Relaxed structures from a DFT study of the bcc Mo(110) / fluorite AuAl2(110) junction

They can include metastable forms and reference structures, such as a clean host or a free molecule. Learned potentials proposed many of the starting structures, and made any amorphous part.

The stack (10 Al, 5 Au and 20 Mo atoms), relaxed in r2SCAN under constraints:
35
Lattice="4.3535 0 0 0 6.1568 0 0 0 33" pbc="T T F"
Mo 2.177 0 6.5
Mo 0 1.539 6.5
Mo 2.177 3.078 6.5
Mo 0 4.618 6.5
Mo 0 0 8.774
Mo 2.177 1.539 8.774
Mo 0 3.078 8.774
Mo 2.177 4.618 8.774
Mo 2.177 0.001 11.045
Mo 0 1.539 11.029
Mo 2.177 3.078 11.046
Mo 0 4.618 11.058
Mo 2.177 1.539 13.28
Mo 0 3.086 13.309
Mo 2.177 4.617 13.348
Mo 0 6.149 13.309
Mo 0 1.539 15.51
Mo 2.179 0.049 15.577
Mo 2.174 3.029 15.577
Mo 0 4.617 15.593
Al 0.001 0.085 17.795
Al 4.351 2.993 17.795
Au 2.176 4.618 17.875
Al 2.173 0.024 19.929
Al 2.181 3.055 19.929
Au 0 1.539 19.958
Al 4.344 3.142 22.004
Au 2.177 4.618 22.029
Al 0.01 6.093 22.004
Al 2.176 0.051 24.081
Au 0 1.539 24.081
Al 2.176 3.027 24.081
Al 0 3.129 26.153
Au 2.176 4.618 26.153
Al 0 6.106 26.153

One of the parted halves (20 Mo atoms), relaxed in r2SCAN with the first 8 atoms held:
20
Lattice="4.3535 0 0 0 6.1568 0 0 0 33" pbc="T T F"
Mo 2.177 0 6.5
Mo 0 1.539 6.5
Mo 2.177 3.078 6.5
Mo 0 4.618 6.5
Mo 0 0 8.774
Mo 2.177 1.539 8.774
Mo 0 3.078 8.774
Mo 2.177 4.618 8.774
Mo 2.177 0 11.045
Mo 0 1.539 11.044
Mo 2.177 3.078 11.045
Mo 0 4.617 11.044
Mo 0 0 13.319
Mo 2.178 1.539 13.319
Mo 0.001 3.078 13.319
Mo 2.177 4.618 13.319
Mo 2.177 -0.001 15.506
Mo 0.001 1.539 15.507
Mo 2.178 3.078 15.506
Mo 0 4.617 15.507

One of the parted halves (10 Al and 5 Au atoms), relaxed in r2SCAN with the first 6 atoms held:
15
Lattice="4.3535 0 0 0 6.1568 0 0 0 33" pbc="T T F"
Al 2.176 0.051 24.081
Au 0 1.539 24.081
Al 2.176 3.027 24.081
Al 0 3.129 26.153
Au 2.176 4.618 26.153
Al 0 6.106 26.153
Al 4.351 3.192 17.951
Au 2.177 4.623 17.954
Al 0.004 6.054 17.95
Au 0 1.543 19.946
Al 2.172 0.068 19.96
Al 2.183 3.019 19.959
Al 4.343 3.141 22.021
Au 2.177 4.619 22.021
Al 0.01 6.098 22.019
